Relaxed structures from a DFT study of the intrinsic stacking fault on (111) in a random fcc Cu0.917Al0.083 alloy

They can include metastable forms and reference structures, such as a clean host or a free molecule. Learned potentials proposed many of the starting structures, and made any amorphous part.

The alloy (Al6Cu66), relaxed in r2SCAN:
72
Lattice="7.634 -4.4075 0 0 8.815 0 -1.2723 0.7346 12.4633" pbc="T T T"
Cu 3.826 -0.743 1.045
Cu 2.52 5.863 1.033
Cu 5.097 5.863 1.048
Cu 6.366 -0.745 1.068
Cu 0.001 1.464 1.072
Cu 2.529 1.482 1.074
Al 5.087 1.477 1.058
Cu 1.261 3.678 1.067
Cu 3.798 3.684 1.063
Cu 6.363 3.674 1.068
Cu -0.003 5.876 1.067
Cu 1.262 8.071 1.065
Cu 6.358 -2.219 3.139
Cu 2.544 -0.002 3.126
Cu 1.264 2.201 3.135
Cu -0.003 4.41 3.137
Cu 2.52 4.384 3.146
Cu 5.086 4.381 3.133
Cu 1.254 6.609 3.142
Al 3.779 6.569 3.077
Cu 0.002 8.81 3.136
Cu 5.09 -0.011 3.158
Cu 3.808 2.195 3.152
Cu 6.361 2.204 3.155
Cu 2.568 -1.468 5.213
Cu 1.301 0.726 5.174
Cu 3.83 0.742 5.229
Cu 6.388 0.756 5.228
Cu 2.558 2.939 5.21
Cu 5.091 2.929 5.218
Cu 0.034 2.956 5.19
Cu 3.828 5.133 5.218
Cu 6.368 5.117 5.195
Cu 1.286 5.156 5.218
Cu 0.015 7.347 5.212
Al 5.144 -1.453 5.284
Al 0.052 1.445 7.221
Cu 3.826 -0.733 7.316
Cu 6.4 -0.719 7.331
Cu 2.572 1.47 7.282
Cu 5.1 1.468 7.3
Cu 1.298 3.693 7.277
Cu 3.825 3.665 7.289
Cu 6.361 3.65 7.277
Cu 0.017 5.884 7.295
Cu 2.558 5.878 7.295
Cu 5.099 5.854 7.324
Cu 1.293 8.065 7.279
Cu -0.025 8.812 9.348
Al 6.312 -2.173 9.448
Cu 2.531 0.01 9.359
Cu 5.075 0.024 9.375
Cu 1.264 2.229 9.35
Cu 3.809 2.211 9.357
Cu 6.353 2.203 9.357
Cu 0.009 4.437 9.382
Cu 2.543 4.42 9.355
Cu 5.069 4.391 9.377
Cu 1.265 6.619 9.357
Cu 3.791 6.617 9.377
Al 1.255 0.74 11.445
Cu 3.816 0.733 11.431
Cu 6.355 0.74 11.449
Cu 5.089 2.937 11.437
Cu 2.537 2.961 11.428
Cu 1.27 5.149 11.436
Cu 3.807 5.142 11.446
Cu -0.017 7.337 11.429
Cu 2.536 7.34 11.433
Cu 5.062 -1.456 11.478
Cu -0.005 2.966 11.47
Cu 6.34 5.131 11.466

The alloy (Al6Cu66), relaxed in r2SCAN:
72
Lattice="7.634 -4.4075 0 0 8.815 0 0 -1.4692 12.4645" pbc="T T T"
Cu 5.081 2.929 1.021
Cu 1.272 5.132 1.047
Cu 3.793 5.146 1.024
Cu 6.359 -3.67 1.053
Cu 2.528 -1.476 1.058
Cu 5.065 -1.479 1.063
Cu 1.26 0.74 1.074
Cu 3.803 0.733 1.062
Al 6.358 0.717 1.058
Cu -0.001 2.927 1.07
Cu 2.542 2.942 1.06
Cu 7.63 2.939 1.056
Cu 7.632 -4.41 3.139
Cu 3.805 -2.204 3.122
Cu 6.361 -2.205 3.147
Cu 2.537 -0.011 3.13
Cu 5.076 -0.011 3.15
Cu 1.271 2.204 3.139
Cu 3.799 2.181 3.143
Cu 6.354 2.191 3.134
Cu 2.523 4.408 3.137
Al 5.047 4.387 3.065
Cu 1.269 6.606 3.129
Cu 0.003 4.405 3.151
Cu 2.573 -1.476 5.181
Cu 5.103 -1.462 5.219
Cu 3.833 0.737 5.214
Cu 6.365 0.729 5.219
Cu 1.313 0.753 5.194
Cu 5.102 2.938 5.214
Cu 0.029 2.963 5.226
Cu 2.561 2.955 5.217
Cu 1.287 5.148 5.216
Cu 3.839 5.146 5.208
Cu 0.009 7.326 5.194
Al 6.42 -3.65 5.269
Al 1.325 -0.756 7.223
Cu 5.099 -2.938 7.305
Cu 3.848 -0.735 7.279
Cu 6.375 -0.737 7.291
Cu 0.038 1.482 7.324
Cu 2.574 1.49 7.277
Cu 5.101 1.465 7.287
Cu 1.292 3.679 7.293
Cu 3.833 3.673 7.294
Cu 6.372 3.654 7.318
Cu 0.002 5.856 7.28
Cu 2.568 5.861 7.279
Cu 2.54 0.02 9.349
Al 7.586 -4.382 9.44
Cu 3.806 -2.197 9.358
Cu 6.345 -2.182 9.374
Cu 5.085 0.007 9.351
Cu 7.627 -0.003 9.357
Cu 1.284 2.226 9.379
Cu 3.82 2.213 9.356
Cu 6.344 2.19 9.375
Cu 2.539 4.412 9.356
Cu 5.062 4.417 9.379
Cu 1.249 6.608 9.353
Cu 5.078 -1.467 11.429
Cu 7.633 -1.474 11.437
Cu 3.814 0.748 11.426
Cu 6.356 0.728 11.426
Cu 2.547 2.94 11.43
Cu 5.081 2.944 11.434
Cu 1.259 5.125 11.432
Cu 3.801 5.139 11.434
Cu 6.335 -3.661 11.477
Al 2.525 -1.47 11.451
Cu 1.273 0.751 11.468
Cu 7.611 2.928 11.465

The alloy (Al6Cu66), relaxed in r2SCAN:
72
Lattice="7.634 -4.4075 0 0 8.815 0 1.2723 0.7346 12.4574" pbc="T T T"
Cu 5.089 2.956 1.042
Cu 1.279 5.133 1.045
Cu 3.81 5.14 1.04
Cu 5.066 -1.466 1.053
Cu 7.631 -1.475 1.065
Cu 1.267 0.738 1.071
Al 6.359 0.741 1.052
Cu 3.805 0.752 1.06
Cu 2.544 2.944 1.055
Cu 7.641 2.941 1.056
Cu 6.362 5.144 1.057
Cu 2.535 7.338 1.058
Cu 7.641 -2.95 3.133
Cu 3.801 -0.725 3.13
Cu 6.351 -0.725 3.136
Cu 2.539 1.47 3.127
Cu 5.083 1.48 3.132
Cu 7.645 1.47 3.138
Cu 1.279 3.675 3.125
Cu 3.816 3.665 3.12
Cu 6.375 3.66 3.131
Cu 2.539 5.871 3.126
Al 5.086 5.871 3.135
Cu 1.274 8.072 3.129
Cu 5.089 -1.468 5.22
Al 7.647 -1.472 5.209
Cu 1.277 0.706 5.191
Cu 3.844 0.723 5.184
Cu 6.368 0.741 5.213
Cu 2.565 2.949 5.192
Cu 5.099 2.936 5.21
Cu 7.637 2.929 5.212
Cu 1.285 5.15 5.22
Cu 3.813 5.141 5.218
Cu 6.366 5.119 5.226
Cu 2.549 7.34 5.21
Al 2.593 1.438 7.217
Cu 7.645 -2.955 7.298
Cu 3.834 -0.758 7.284
Cu 6.371 -0.737 7.289
Cu 5.116 1.462 7.284
Cu 7.643 1.465 7.287
Cu 1.296 3.677 7.304
Cu 3.841 3.685 7.283
Cu 6.369 3.664 7.294
Cu 2.555 5.876 7.294
Cu 5.098 5.871 7.293
Cu 1.269 8.055 7.279
Cu 2.524 -0.006 9.346
Cu 6.336 -2.194 9.362
Cu 5.079 0.001 9.353
Cu 7.616 0.023 9.361
Al 1.227 2.237 9.429
Cu 3.81 2.223 9.351
Cu 6.356 2.21 9.35
Cu 2.553 4.427 9.37
Cu 5.091 4.417 9.361
Cu 7.618 4.4 9.367
Cu 1.263 6.608 9.354
Cu 3.809 6.61 9.359
Cu 5.08 -1.475 11.431
Al 3.809 0.737 11.443
Cu 6.355 0.741 11.42
Cu 7.629 2.942 11.422
Cu 5.092 2.959 11.428
Cu 1.271 5.139 11.429
Cu 3.82 5.145 11.434
Cu 6.358 5.153 11.434
Cu 2.535 7.332 11.427
Cu 7.61 -1.457 11.465
Cu 1.256 0.727 11.46
Cu 2.545 2.958 11.466

The alloy (Al6Cu66), relaxed in r2SCAN:
72
Lattice="7.634 -4.4075 0 0 8.815 0 -1.2723 0.7346 12.4737" pbc="T T T"
Cu 5.059 -1.459 1.025
Al 6.354 0.746 1.039
Cu -0.014 2.93 1.049
Cu 5.082 2.956 1.036
Cu 1.268 5.126 1.039
Cu 3.787 5.129 1.003
Cu 6.357 5.142 1.027
Cu 1.259 0.734 1.078
Cu 3.801 0.752 1.064
Cu 2.53 2.937 1.054
Cu 0.003 7.349 1.056
Cu 2.53 7.335 1.058
Al 5.024 5.844 3.044
Cu 3.789 -0.721 3.131
Cu 6.34 -0.729 3.124
Cu -0.025 1.464 3.133
Cu 2.528 1.467 3.131
Cu 5.075 1.479 3.134
Cu 3.786 3.65 3.109
Cu 1.254 3.667 3.121
Cu 6.357 3.662 3.117
Cu -0.005 5.881 3.125
Cu 2.507 5.867 3.117
Cu 1.265 8.081 3.133
Cu 3.806 -2.198 5.194
Al 6.358 -2.151 5.214
Cu 2.543 0.008 5.208
Cu 5.082 0.031 5.214
Cu 1.294 2.212 5.195
Cu 3.826 2.216 5.201
Cu 6.37 2.203 5.2
Cu 0.013 4.434 5.201
Cu 2.556 4.411 5.195
Cu 5.091 4.408 5.187
Cu 1.277 6.61 5.201
Cu 0.008 8.805 5.203
Cu 5.12 -2.949 7.285
Cu 3.849 -0.745 7.278
Cu 6.394 -0.733 7.304
Al 0.125 1.405 7.298
Cu 2.613 1.465 7.285
Cu 5.117 1.474 7.285
Cu 1.308 3.681 7.278
Cu 3.838 3.675 7.282
Cu 6.378 3.651 7.279
Cu 0.018 5.874 7.289
Cu 2.568 5.861 7.28
Cu 1.316 8.032 7.286
Al 6.321 -2.177 9.43
Cu 2.547 0.001 9.351
Cu 5.078 0.022 9.359
Cu 1.289 2.227 9.373
Cu 3.83 2.218 9.357
Cu 6.363 2.196 9.363
Cu 0.013 4.418 9.371
Cu 2.556 4.414 9.363
Cu 5.087 4.401 9.363
Cu 1.273 6.597 9.361
Cu 3.798 6.616 9.354
Cu -0.009 8.791 9.371
Cu 3.811 0.745 11.419
Cu 6.359 0.729 11.433
Cu 5.091 2.948 11.428
Cu 2.549 2.958 11.441
Cu 1.269 5.134 11.431
Cu 3.814 5.149 11.43
Cu -0.007 7.325 11.44
Cu 2.534 7.34 11.424
Cu 5.062 -1.458 11.455
Al 1.266 0.733 11.46
Cu -0.002 2.95 11.477
Cu 6.349 5.131 11.468

The alloy (Al6Cu66), relaxed in r2SCAN:
72
Lattice="7.634 -4.4075 0 0 8.815 0 0 -1.4692 12.4657" pbc="T T T"
Cu 6.362 -3.68 1.032
Cu 5.07 -1.471 1.027
Al 6.359 0.736 1.049
Cu 2.532 2.934 1.049
Cu 5.079 2.946 1.044
Cu 1.272 5.128 1.042
Cu 3.79 5.126 1.013
Cu 2.535 -1.478 1.056
Cu 7.627 -1.484 1.051
Cu 1.261 0.73 1.06
Cu 3.803 0.747 1.056
Cu 0.005 7.341 1.059
Al 5.044 -2.967 3.061
Cu 7.627 -2.947 3.133
Cu 1.272 -0.732 3.125
Cu 3.807 -0.724 3.116
Cu 6.355 -0.745 3.138
Cu 2.537 1.467 3.117
Cu 5.081 1.47 3.14
Cu 1.267 3.675 3.113
Cu 3.795 3.654 3.12
Cu 6.362 3.657 3.118
Cu 0.004 5.879 3.14
Cu 2.52 5.875 3.12
Cu 3.832 -2.194 5.189
Cu 0.01 -0.013 5.194
Cu 2.571 0.004 5.177
Cu 5.102 0.018 5.206
Cu 1.309 2.235 5.17
Cu 3.831 2.214 5.195
Cu 6.37 2.208 5.203
Cu 0.024 4.437 5.201
Cu 2.558 4.426 5.192
Cu 5.1 4.41 5.198
Cu 1.287 6.624 5.2
Al 6.411 -2.179 5.275
Al 1.32 0.768 7.213
Cu 6.364 -3.681 7.31
Cu 2.561 -1.466 7.266
Cu 5.087 -1.458 7.293
Cu 3.851 0.746 7.271
Cu 6.38 0.74 7.281
Cu 5.104 2.938 7.272
Cu 0.029 2.973 7.302
Cu 2.574 2.97 7.269
Cu 1.29 5.152 7.271
Cu 3.826 5.153 7.275
Cu 0.011 7.347 7.284
Cu 2.551 0.004 9.34
Al 7.596 -4.436 9.422
Cu 3.819 -2.212 9.351
Cu 6.354 -2.198 9.367
Cu 5.089 -0.001 9.355
Cu 7.628 0.001 9.366
Cu 1.274 2.199 9.354
Cu 3.812 2.206 9.355
Cu 6.343 2.185 9.361
Cu 2.534 4.403 9.355
Cu 5.059 4.402 9.358
Cu 1.267 6.588 9.353
Cu 6.338 -3.675 11.447
Al 2.538 -1.479 11.436
Cu 5.084 -1.468 11.425
Cu 7.632 -1.481 11.43
Cu 3.815 0.745 11.43
Cu 6.354 0.732 11.433
Cu 2.538 2.927 11.427
Cu 5.08 2.935 11.431
Cu 1.264 5.118 11.441
Cu 3.804 5.127 11.43
Cu 1.268 0.738 11.453
Cu 7.616 2.911 11.461

The alloy (Al6Cu66), relaxed in r2SCAN:
72
Lattice="7.634 -4.4075 0 0 8.815 0 1.2723 0.7346 12.4663" pbc="T T T"
Cu 5.074 -1.469 1.026
Cu 1.262 0.735 1.049
Al 6.355 0.741 1.048
Cu 2.528 2.936 1.049
Cu 5.074 2.947 1.049
Cu 7.638 2.943 1.049
Cu 1.27 5.136 1.05
Cu 3.785 5.126 1.021
Cu 6.363 5.135 1.03
Cu 2.535 7.338 1.045
Cu 7.629 -1.478 1.052
Cu 3.801 0.744 1.054
Cu 7.627 -2.951 3.123
Cu 3.809 -0.731 3.109
Cu 6.357 -0.746 3.143
Cu 2.535 1.464 3.112
Cu 5.079 1.466 3.136
Cu 7.634 1.47 3.137
Cu 3.794 3.648 3.124
Cu 6.36 3.649 3.115
Cu 1.267 3.672 3.116
Al 5.05 5.841 3.054
Cu 2.524 5.875 3.12
Cu 1.273 8.079 3.113
Cu 2.572 -0.01 5.166
Cu 5.103 0.009 5.209
Cu 7.659 0.02 5.211
Cu 1.307 2.219 5.172
Cu 3.829 2.204 5.195
Cu 6.366 2.196 5.202
Cu 2.558 4.418 5.198
Cu 5.102 4.399 5.197
Cu 7.645 4.381 5.177
Cu 1.289 6.615 5.193
Cu 3.841 6.614 5.189
Al 6.416 -2.19 5.273
Al 1.32 0.71 7.209
Cu 5.098 -1.467 7.295
Cu 7.673 -1.454 7.315
Cu 3.846 0.733 7.265
Cu 6.378 0.736 7.279
Cu 5.098 2.933 7.268
Cu 7.639 2.918 7.263
Cu 2.568 2.955 7.264
Cu 3.83 5.14 7.271
Cu 6.373 5.12 7.302
Cu 1.291 5.15 7.27
Cu 2.57 7.328 7.263
Cu 3.804 -0.731 9.345
Cu 2.533 1.489 9.337
Cu 5.09 1.48 9.338
Cu 7.639 1.475 9.346
Cu 3.815 3.678 9.342
Cu 2.541 5.88 9.342
Cu 1.267 8.083 9.338
Al 7.588 -2.909 9.423
Cu 6.345 -0.708 9.358
Cu 1.278 3.701 9.367
Cu 6.351 3.661 9.359
Cu 5.059 5.874 9.359
Cu 5.084 -1.48 11.428
Cu 7.629 -1.447 11.447
Cu 1.266 0.731 11.44
Al 3.814 0.731 11.428
Cu 6.36 0.751 11.421
Cu 2.532 2.947 11.439
Cu 5.077 2.951 11.434
Cu 7.625 2.954 11.428
Cu 3.795 5.135 11.428
Cu 1.27 5.15 11.432
Cu 2.537 7.332 11.426
Cu 6.337 5.141 11.452

The alloy (Al6Cu66), relaxed in r2SCAN:
72
Lattice="7.6341 -4.4075 0 0 8.8151 0 -1.2724 0.7346 12.4718" pbc="T T T"
Cu 0.004 1.471 1.042
Cu 2.57 1.459 1.031
Cu 1.309 3.659 1.048
Cu 5.106 -2.93 1.066
Cu 1.295 -0.719 1.056
Cu 3.837 -0.732 1.057
Cu 6.375 -0.749 1.062
Cu 5.114 1.463 1.062
Cu 3.844 3.672 1.051
Cu 6.371 3.687 1.076
Al 0.074 5.854 1.145
Cu 2.593 5.888 1.059
Cu 3.841 -2.196 3.14
Cu 6.362 -2.224 3.149
Cu 2.57 -0.009 3.126
Cu 5.104 -0.012 3.136
Al 1.285 2.181 3.111
Cu 3.836 2.202 3.115
Cu 2.565 4.42 3.124
Cu 5.089 4.405 3.141
Cu -0.009 8.794 3.134
Cu 6.361 2.197 3.159
Cu -0.004 4.381 3.168
Cu 1.305 6.632 3.168
Cu 2.557 -1.463 5.223
Cu 5.096 -1.473 5.216
Cu 1.238 0.693 5.176
Cu 3.829 0.725 5.18
Cu 6.352 0.722 5.231
Cu -0.011 2.911 5.235
Cu 2.557 2.94 5.185
Cu 5.081 2.936 5.201
Al 1.271 5.147 5.242
Cu 6.341 5.124 5.221
Cu 3.822 5.151 5.21
Cu -0.023 7.335 5.231
Al 2.467 1.421 7.194
Cu 3.818 -0.748 7.282
Cu 6.347 -0.741 7.304
Cu -0.046 1.445 7.297
Cu 5.066 1.462 7.275
Cu 1.248 3.667 7.309
Cu 3.795 3.676 7.28
Cu 6.332 3.661 7.286
Cu -0.025 5.867 7.326
Cu 2.541 5.88 7.316
Cu 5.072 5.878 7.287
Cu 1.235 8.046 7.297
Cu 2.528 -0.011 9.35
Cu 3.812 -2.189 9.369
Cu 6.351 -2.195 9.359
Cu 5.092 -0.005 9.37
Cu 1.249 2.199 9.365
Al 3.79 2.203 9.351
Cu 6.348 2.21 9.378
Cu -0.009 4.412 9.381
Cu 2.524 4.43 9.378
Cu 5.077 4.433 9.357
Cu 1.265 6.611 9.382
Cu -0.017 8.809 9.371
Cu 6.381 -3.633 11.438
Cu 5.095 -1.453 11.441
Cu 2.556 -1.449 11.445
Cu 1.285 0.743 11.441
Cu 3.818 0.747 11.443
Cu 0.001 2.952 11.436
Cu 2.538 2.958 11.445
Cu 6.369 0.75 11.463
Al 5.104 3.017 11.477
Cu 1.274 5.16 11.453
Cu 3.812 5.188 11.452
Cu 0.019 7.359 11.457

The alloy (Al6Cu66), relaxed in r2SCAN:
72
Lattice="7.6341 -4.4075 0 0 8.8151 0 0 -1.4692 12.4645" pbc="T T T"
Cu 2.57 -1.462 1.036
Cu 5.101 -1.473 1.046
Cu 7.626 -1.477 1.045
Cu 1.282 0.751 1.04
Cu 3.834 5.141 1.049
Cu 6.367 -3.666 1.054
Cu 3.836 0.746 1.051
Cu 6.361 0.728 1.081
Cu 2.553 2.936 1.051
Cu 5.091 2.955 1.079
Al 1.275 5.14 1.057
Cu 0.029 7.382 1.091
Cu 3.825 -2.21 3.126
Cu 6.36 -2.21 3.131
Al 2.542 0.005 3.113
Cu 5.097 -0.007 3.129
Cu 7.626 -0.011 3.146
Cu 1.257 2.213 3.125
Cu 3.835 2.215 3.133
Cu 6.359 2.2 3.149
Cu 2.559 4.417 3.136
Cu 5.099 4.413 3.142
Cu 1.258 6.603 3.143
Cu 7.62 -4.397 3.152
Cu 6.358 -3.674 5.224
Cu 2.511 -1.497 5.182
Cu 5.097 -1.48 5.19
Cu 7.616 -1.48 5.219
Cu 1.255 0.723 5.221
Cu 3.827 0.734 5.192
Cu 6.358 0.731 5.209
Al 2.539 2.941 5.216
Cu 5.098 2.946 5.223
Cu 7.612 2.929 5.222
Cu 1.248 5.136 5.22
Cu 3.818 5.147 5.215
Al 3.749 -0.777 7.205
Cu 5.087 -2.958 7.284
Cu 7.623 -2.945 7.298
Cu 1.231 -0.75 7.288
Cu 6.346 -0.742 7.28
Cu 2.523 1.467 7.297
Cu 5.076 1.465 7.284
Cu 7.614 1.461 7.289
Cu 1.248 3.664 7.301
Cu 3.814 3.671 7.304
Cu 6.351 3.671 7.295
Cu 2.514 5.844 7.291
Cu 3.813 -2.215 9.357
Cu 6.37 -2.22 9.361
Cu 0.002 0.004 9.365
Cu 2.535 -0.002 9.362
Al 5.087 -0.001 9.369
Cu 1.274 2.205 9.368
Cu 3.808 2.22 9.368
Cu 6.365 2.213 9.369
Cu 0.005 4.408 9.376
Cu 2.545 4.402 9.367
Cu 5.092 4.407 9.367
Cu 1.271 6.613 9.361
Cu 6.37 -3.672 11.432
Cu 2.564 -1.455 11.436
Cu 5.104 -1.469 11.446
Cu 1.286 0.746 11.433
Cu 3.829 0.747 11.446
Cu 0.011 2.927 11.437
Cu 2.558 2.943 11.437
Cu 5.098 2.957 11.443
Cu 3.837 5.147 11.43
Cu 1.312 5.162 11.431
Cu 0.029 7.378 11.437
Al 6.423 0.773 11.536

The alloy (Al6Cu66), relaxed in r2SCAN:
72
Lattice="7.6341 -4.4075 0 0 8.8151 0 1.2724 0.7346 12.4646" pbc="T T T"
Cu 5.103 -1.476 1.043
Cu 7.632 -1.48 1.041
Cu 1.283 0.746 1.035
Cu 3.834 0.737 1.044
Cu 2.553 2.944 1.034
Cu 3.827 5.156 1.045
Cu 2.565 7.366 1.043
Cu 6.36 0.721 1.076
Cu 5.089 2.952 1.076
Cu 7.657 2.972 1.09
Cu 6.366 5.144 1.051
Al 1.275 5.153 1.054
Cu 7.626 -2.942 3.123
Cu 3.834 -0.747 3.114
Cu 6.364 -0.741 3.131
Al 2.542 1.467 3.118
Cu 5.097 1.468 3.132
Cu 7.625 1.48 3.14
Cu 1.258 3.677 3.136
Cu 3.813 3.685 3.123
Cu 6.362 3.68 3.135
Cu 2.542 5.892 3.133
Cu 5.099 5.879 3.118
Cu 1.273 8.082 3.14
Cu 5.091 -1.467 5.209
Cu 7.63 -1.479 5.216
Cu 1.247 0.724 5.222
Cu 3.789 0.705 5.177
Cu 6.371 0.716 5.191
Cu 2.533 2.927 5.216
Cu 5.089 2.937 5.188
Cu 7.623 2.929 5.21
Cu 1.259 5.135 5.217
Al 3.813 5.149 5.214
Cu 6.363 5.144 5.217
Cu 2.52 7.346 5.217
Al 5.027 1.426 7.195
Cu 7.623 -2.943 7.297
Cu 3.788 -0.765 7.289
Cu 6.36 -0.758 7.285
Cu 2.508 1.454 7.29
Cu 7.62 1.455 7.285
Cu 1.262 3.664 7.292
Cu 3.797 3.673 7.291
Cu 6.348 3.669 7.284
Cu 2.523 5.869 7.298
Cu 5.085 5.873 7.302
Cu 1.25 8.071 7.292
Cu 6.364 -2.206 9.367
Cu 2.545 0.003 9.36
Cu 5.088 -0.012 9.356
Cu 7.643 -0.022 9.36
Cu 1.273 2.206 9.363
Cu 3.811 2.206 9.353
Al 6.362 2.202 9.362
Cu 2.545 4.408 9.36
Cu 5.081 4.423 9.366
Cu 7.634 4.417 9.373
Cu 1.278 6.61 9.372
Cu 3.817 6.609 9.362
Cu 5.107 -1.46 11.431
Cu 7.644 -1.471 11.436
Cu 6.381 0.732 11.445
Cu 1.297 0.765 11.44
Cu 3.836 0.75 11.435
Cu 2.559 2.946 11.424
Cu 5.104 2.951 11.442
Cu 1.288 5.13 11.433
Cu 3.829 5.15 11.429
Cu 6.366 5.163 11.449
Cu 2.584 7.369 11.429
Al 7.697 2.976 11.533

The alloy (Al6Cu66), relaxed in r2SCAN:
72
Lattice="7.6341 -4.4075 0 0 8.8151 0 -1.2724 0.7346 12.4623" pbc="T T T"
Cu 5.101 -1.476 1.048
Cu 2.567 -1.446 1.037
Cu 1.284 0.746 1.032
Cu 3.835 0.739 1.043
Cu -0.003 2.924 1.036
Cu 2.552 2.947 1.028
Al 1.281 5.156 1.048
Cu 3.827 5.155 1.044
Cu 6.364 -3.674 1.053
Cu 6.36 0.719 1.086
Cu 5.09 2.948 1.08
Cu 0.022 7.378 1.096
Cu 5.091 -2.94 3.118
Cu 1.272 -0.733 3.133
Cu 3.835 -0.741 3.111
Cu 6.353 -0.748 3.131
Cu -0.019 1.457 3.113
Al 2.549 1.469 3.119
Cu 5.103 1.47 3.137
Cu 1.248 3.675 3.12
Cu 3.819 3.691 3.122
Cu 6.359 3.675 3.14
Cu -0.013 5.884 3.146
Cu 2.548 5.9 3.127
Cu 6.341 -2.206 5.199
Cu 2.542 -0.041 5.181
Cu 5.083 -0.005 5.203
Cu 1.221 2.2 5.181
Cu 3.835 2.203 5.196
Cu 6.357 2.211 5.217
Cu -0.033 4.409 5.203
Al 2.529 4.412 5.212
Cu 5.097 4.409 5.203
Cu 1.255 6.607 5.209
Cu 3.819 6.609 5.198
Cu -0.011 8.81 5.209
Al 2.482 1.426 7.192
Cu 3.811 -0.755 7.278
Cu 6.349 -0.75 7.286
Cu -0.046 1.46 7.286
Cu 5.088 1.451 7.283
Cu 1.242 3.672 7.284
Cu 3.82 3.666 7.286
Cu 6.349 3.659 7.29
Cu -0.011 5.864 7.29
Cu 2.536 5.881 7.294
Cu 5.076 5.869 7.291
Cu 1.246 8.052 7.285
Cu 1.269 2.205 9.345
Cu 6.359 -2.203 9.367
Cu 0.002 0.004 9.356
Cu 2.543 -0.011 9.351
Cu 5.099 -0.024 9.357
Al 3.819 2.196 9.359
Cu 6.373 2.201 9.371
Cu -0.002 4.407 9.359
Cu 2.542 4.418 9.357
Cu 5.097 4.416 9.378
Cu 1.274 6.61 9.361
Cu 3.818 6.605 9.367
Cu 6.39 -3.645 11.44
Cu 2.564 -1.457 11.427
Cu 5.096 -1.473 11.435
Cu 3.838 0.732 11.443
Cu 6.375 0.722 11.433
Cu 1.294 0.754 11.428
Cu 0.017 2.945 11.416
Cu 2.561 2.952 11.441
Cu 1.285 5.151 11.415
Cu 3.82 5.159 11.45
Cu 0.039 7.373 11.426
Al 5.152 2.975 11.529

The alloy (Al6Cu66), relaxed in r2SCAN:
72
Lattice="7.6341 -4.4075 0 0 8.8151 0 0 -1.4692 12.4665" pbc="T T T"
Cu 5.104 -1.478 1.044
Cu 2.567 -1.446 1.039
Cu 1.283 0.741 1.029
Cu 3.838 0.738 1.032
Cu 0 2.922 1.038
Cu 2.557 2.944 1.019
Al 1.28 5.149 1.043
Cu 3.832 5.153 1.038
Cu 6.365 -3.679 1.053
Cu 6.362 0.716 1.082
Cu 5.091 2.945 1.065
Cu 0.02 7.37 1.089
Cu 5.094 -2.932 3.115
Cu 7.621 -2.947 3.122
Cu 1.267 -0.732 3.13
Cu 3.834 -0.733 3.108
Cu 6.358 -0.746 3.13
Al 2.548 1.474 3.103
Cu 5.101 1.476 3.13
Cu 7.621 1.471 3.145
Cu 1.25 3.675 3.125
Cu 3.82 3.697 3.112
Cu 6.354 3.673 3.137
Cu 2.549 5.902 3.122
Cu 7.61 -4.414 5.201
Cu 3.817 -2.19 5.191
Cu 6.355 -2.205 5.197
Cu 2.517 -0.013 5.177
Cu 5.091 0.002 5.185
Cu 7.608 -0.002 5.209
Cu 1.246 2.194 5.205
Cu 3.82 2.227 5.177
Cu 6.352 2.211 5.212
Al 2.524 4.426 5.213
Cu 5.089 4.423 5.191
Cu 1.244 6.619 5.203
Al 3.754 0.761 7.2
Cu 6.349 -3.679 7.271
Cu 2.523 -1.485 7.271
Cu 5.079 -1.481 7.264
Cu 7.611 -1.466 7.283
Cu 1.227 0.726 7.276
Cu 6.343 0.741 7.284
Cu 7.617 2.938 7.284
Cu 2.511 2.953 7.283
Cu 5.081 2.954 7.276
Cu 1.244 5.149 7.296
Cu 3.815 5.14 7.286
Cu 2.537 -0.005 9.341
Cu 3.822 2.195 9.339
Cu 7.631 -4.418 9.364
Cu 3.808 -2.234 9.367
Cu 6.372 -2.246 9.353
Al 5.095 -0.063 9.353
Cu 1.277 2.194 9.353
Cu 6.368 2.192 9.373
Cu 0.016 4.395 9.374
Cu 2.549 4.401 9.359
Cu 5.09 4.395 9.366
Cu 1.271 6.612 9.358
Cu 6.374 -3.687 11.442
Cu 2.567 -1.456 11.429
Cu 5.117 -1.485 11.448
Cu 1.29 0.736 11.422
Cu 3.839 0.738 11.424
Cu 0.019 2.916 11.432
Cu 2.564 2.94 11.415
Cu 5.098 2.946 11.441
Cu 3.84 5.144 11.439
Cu 1.318 5.161 11.432
Cu 0.029 7.366 11.444
Al 6.427 0.757 11.518
